Relaxed structures from a DFT study of self-trapped holes (a peroxide at charge +2) in amorphous In-Ga-Zn oxide (In:Ga:Zn = 5:1:3)

They can include metastable forms and reference structures, such as a clean host or a free molecule. Learned potentials proposed many of the starting structures, and made any amorphous part.

A periodic cell (Ga8In40O96Zn24, charge +1, net moment 1 μB), relaxed in r2SCAN:
168
Lattice="13.0195 0 0 0 13.0195 0 0 0 13.0195" pbc="T T T"
Zn 6.888 12.414 0.002
O 10.778 10.567 0.077
In 1.046 1.149 0.175
In 12.766 6.404 0.179
O 0.588 8.464 0.24
O 5.408 0.768 0.322
In 2.788 8.764 0.35
O 11.072 7.454 0.425
O 7.011 8.124 0.377
O 9.454 2.437 0.537
In 8.993 7.491 0.474
O 12.065 0.6 0.618
In 7.89 3.977 0.72
In 5.536 6.708 0.737
In 3.713 12.397 0.706
In 11.497 2.901 0.751
O 5.75 4.509 0.815
Ga 6.197 9.729 0.848
O 2.448 10.795 0.866
O 0.503 2.88 1.2
In 1.892 4.397 1.242
O 4.706 8.831 1.428
In 11.841 9.244 1.378
Zn 9.078 0.718 1.515
Zn 9.258 10.865 1.505
O 2.383 0.878 1.786
O 7.273 10.941 1.765
O 9.632 9.035 2.016
O 0.342 5.764 2.084
Zn 5.581 0.896 2.281
Zn 12.096 12.651 2.323
O 12.836 10.85 2.515
O 10.127 12.375 2.52
O 10.977 3.74 2.591
O 8.819 6.364 2.596
O 2.278 8.469 2.599
O 4.666 12.214 2.627
O 7.549 0.687 2.689
O 3.124 5.107 2.687
Zn 1.87 10.508 2.664
O 7.804 4.003 2.764
In 5.046 4.425 2.916
O 5.651 6.503 2.865
Zn 0.84 7.365 3.234
Ga 1.699 1.635 3.349
O 5.432 2.447 3.335
O 12.089 8.371 3.349
Ga 9.551 4.622 3.378
In 4.211 8.138 3.389
O 0.058 0.77 3.583
In 10.08 7.757 3.626
In 6.355 11.459 3.719
In 12.523 4.614 3.752
Zn 7.317 6.267 3.801
O 1.231 3.377 3.872
In 7.575 2.26 3.979
O 10.78 5.816 4.267
O 5.475 9.613 4.288
Zn 9.607 12.098 4.342
O 2.341 11.056 4.402
In 12.455 10.222 4.506
Zn 3.61 12.382 4.573
O 2.857 1.201 4.765
O 0.804 6.165 4.804
O 9.146 3.439 4.853
In 2.422 4.832 4.852
O 4.39 4.245 5.041
O 5.345 12.962 5.031
O 7.863 11.969 5.086
O 10.498 10.548 5.227
Ga 12.716 0.529 5.337
O 4.042 7.273 5.281
In 4.769 2.062 5.44
O 9.06 7.88 5.433
O 10.816 0.556 5.51
O 6.992 5.677 5.594
O 0.757 9.123 5.602
O 6.79 2.391 5.868
Zn 10.388 2.406 5.945
O 11.773 3.892 5.87
O 12.979 11.831 5.908
Zn 5.071 5.809 6.104
Zn 10.808 5.701 6.184
In 5.057 8.927 6.223
Zn 0.527 7.399 6.333
O 0.501 1.655 6.566
In 7.836 3.988 6.648
In 1.747 10.636 6.593
In 10.238 8.854 6.807
Ga 7.241 12.055 6.823
O 3.125 12.234 6.781
O 1.602 4.422 6.886
Zn 7.947 7.002 6.869
Ga 0.091 3.416 7.03
In 10.867 11.982 6.989
O 11.659 7.194 7.119
O 6.143 10.591 7.167
In 2.345 1.021 7.288
O 9.259 5.391 7.342
O 3.97 2.244 7.38
O 3.479 9.596 7.408
O 6.225 7.726 7.48
O 9.318 2.569 7.598
O 6.384 0.325 7.826
O 11.459 10.112 7.752
O 8.887 11.941 7.779
O 4.408 5.444 7.892
Zn 4.466 11.365 7.9
O 1.268 7.562 8.161
Zn 7.76 1.623 8.31
O 8.789 8.388 8.306
In 2.136 5.601 8.545
O 12.158 3.15 8.627
O 6.856 3.481 8.611
Zn 6.926 9.352 8.604
O 11.98 12.778 8.557
In 10.291 4.127 8.744
In 4.721 3.548 8.836
O 1.416 10.637 8.822
In 12.339 7.218 9.187
O 1.714 0.747 9.311
In 5.344 6.812 9.313
In 2.79 8.825 9.29
In 12.356 10.876 9.403
Zn 5.656 0.352 9.637
In 12.532 1.349 9.692
O 0.301 5.487 9.697
O 7.406 6.367 9.727
O 5.071 8.88 9.737
Ga 8.636 11.856 9.656
O 2.776 3.949 9.802
O 10.461 6.155 9.836
Ga 8.957 7.34 9.832
O 4.338 11.875 9.802
O 3.229 6.828 9.936
O 7.275 10.696 9.971
O 7.899 0.557 10.056
O 4.774 1.93 10.41
O 12.156 8.925 10.445
O 10.242 11.289 10.427
In 2.234 11.835 10.436
O 9.321 3.647 10.52
In 7.335 4.457 10.501
In 2.643 2.062 10.734
O 5.27 4.91 10.701
Zn 5.478 10.465 10.765
O 10.944 1.173 11.091
Zn 0.224 4.224 11.113
O 2.443 9.692 11.242
O 0.588 2.298 11.32
O 0.095 11.6 11.292
O 9.123 8.2 11.426
Zn 10.394 9.548 11.364
In 8.956 1.68 11.507
In 3.285 5.352 11.482
Zn 10.161 5.193 11.582
Zn 0.514 9.644 11.72
O 2.593 0.232 12.03
O 7.197 2.906 12.017
In 11.155 12.38 12.1
In 5.177 2.708 12.441
O 11.731 4.565 12.436
O 1.357 5.335 12.411
O 3.22 3.357 12.606
O 8.543 5.561 12.603
O 5.552 11.011 12.645
O 8.727 12.864 12.789
O 3.703 6.868 12.882

A periodic cell (Ga8In40O96Zn24, charge +1, net moment 1 μB), relaxed in HSE06:
168
Lattice="13.0195 0 0 0 13.0195 0 0 0 13.0195" pbc="T T T"
O 10.794 10.57 0.082
In 1.017 1.147 0.163
In 12.774 6.424 0.179
O 5.382 0.781 0.314
O 0.604 8.477 0.253
O 11.092 7.48 0.403
O 7.034 8.099 0.389
In 2.811 8.778 0.363
O 9.47 2.453 0.515
In 9.017 7.49 0.467
O 12.066 0.581 0.613
In 7.889 3.978 0.704
In 5.54 6.717 0.731
In 11.486 2.941 0.761
O 5.754 4.521 0.795
Ga 6.228 9.711 0.833
In 3.683 12.472 0.788
O 2.533 10.804 0.929
O 0.484 2.878 1.176
In 1.857 4.394 1.211
O 4.735 8.826 1.428
In 11.85 9.25 1.382
Zn 9.099 0.725 1.512
Zn 9.277 10.857 1.519
O 2.343 0.901 1.788
O 7.289 10.906 1.787
O 9.65 9.021 2.014
O 0.32 5.756 2.07
Zn 5.668 0.936 2.255
Zn 12.094 12.645 2.329
O 12.845 10.843 2.534
O 10.123 12.369 2.535
O 10.966 3.757 2.596
O 8.821 6.379 2.629
O 2.299 8.419 2.57
O 7.594 0.763 2.703
O 7.814 4.026 2.739
O 3.074 5.046 2.665
Zn 1.879 10.468 2.704
O 4.74 12.29 2.679
O 5.614 6.489 2.848
In 4.998 4.436 2.864
Zn 0.832 7.357 3.215
O 5.418 2.488 3.315
O 12.088 8.377 3.341
Ga 1.666 1.665 3.355
Ga 9.543 4.642 3.378
In 4.21 8.157 3.387
O 0.053 0.766 3.6
In 10.088 7.762 3.63
In 6.367 11.373 3.698
In 12.499 4.638 3.751
Zn 7.282 6.255 3.779
O 1.168 3.39 3.881
In 7.544 2.325 3.979
O 10.78 5.822 4.274
O 5.522 9.565 4.293
Zn 9.597 12.095 4.365
In 12.451 10.227 4.515
O 2.421 10.89 4.452
Zn 3.468 12.416 4.592
O 2.847 1.271 4.745
In 2.373 4.821 4.84
O 0.796 6.172 4.795
O 5.331 0 4.923
O 9.122 3.461 4.852
O 4.34 4.298 5.01
O 7.829 11.93 5.079
O 4.047 7.301 5.272
O 10.515 10.566 5.254
Ga 12.72 0.535 5.355
In 4.692 2.179 5.405
O 9.113 7.893 5.449
O 10.824 0.561 5.537
O 6.987 5.68 5.588
O 0.639 9.132 5.702
O 6.716 2.453 5.839
Zn 10.371 2.417 5.934
O 11.76 3.894 5.882
O 12.995 11.839 5.905
Zn 5.059 5.831 6.095
Zn 10.789 5.703 6.192
In 5.047 8.924 6.225
Zn 0.518 7.38 6.353
In 1.781 10.613 6.548
O 0.515 1.658 6.582
In 7.814 3.992 6.649
Zn 7.95 7.013 6.841
In 10.266 8.842 6.839
Ga 7.294 11.998 6.847
O 3.119 12.25 6.805
O 1.574 4.443 6.889
Ga 0.079 3.414 7.033
In 10.902 11.98 6.998
O 11.652 7.174 7.157
O 6.134 10.582 7.152
In 2.341 1.014 7.33
O 9.243 5.372 7.348
O 3.948 2.257 7.367
O 3.481 9.583 7.415
O 6.218 7.716 7.466
O 9.288 2.575 7.58
O 6.396 0.296 7.777
O 11.41 10.127 7.808
O 8.921 11.947 7.784
O 4.414 5.435 7.891
Zn 4.448 11.342 7.91
O 1.276 7.541 8.183
Zn 7.751 1.609 8.3
O 8.787 8.359 8.304
O 12.13 3.137 8.622
O 6.834 3.468 8.601
In 2.132 5.592 8.556
Zn 6.925 9.332 8.594
O 12.008 12.768 8.571
In 10.27 4.11 8.735
In 4.703 3.546 8.832
O 1.45 10.631 8.839
In 12.345 7.195 9.198
O 1.721 0.748 9.338
In 5.345 6.802 9.298
In 2.792 8.816 9.296
In 12.404 10.867 9.396
Zn 5.645 0.345 9.594
In 12.526 1.351 9.694
O 0.303 5.475 9.697
O 5.078 8.86 9.726
Ga 8.656 11.855 9.66
O 2.774 3.946 9.805
O 10.454 6.135 9.828
O 7.391 6.354 9.76
Ga 8.952 7.318 9.833
O 4.343 11.867 9.808
O 3.243 6.819 9.926
O 7.282 10.707 9.927
O 7.913 0.558 10.043
O 4.761 1.92 10.392
O 12.176 8.909 10.431
O 10.246 11.29 10.445
O 9.305 3.638 10.507
In 7.319 4.428 10.47
In 2.251 11.829 10.455
In 2.639 2.065 10.746
O 5.264 4.878 10.692
Zn 5.5 10.45 10.75
O 10.942 1.149 11.083
Zn 0.228 4.229 11.126
O 0.585 2.296 11.313
O 2.461 9.684 11.254
O 0.105 11.58 11.289
O 9.139 8.191 11.417
Zn 10.416 9.54 11.357
In 8.963 1.671 11.505
In 3.297 5.361 11.48
Zn 10.161 5.178 11.571
Zn 0.531 9.619 11.707
O 7.197 2.909 12.012
O 2.575 0.234 12.051
In 11.183 12.365 12.088
In 5.177 2.717 12.406
O 11.739 4.583 12.441
O 1.364 5.359 12.409
O 3.229 3.363 12.586
O 8.587 5.559 12.642
O 5.623 10.975 12.622
O 8.701 12.894 12.791
O 3.727 6.886 12.859
Zn 6.872 12.419 12.985
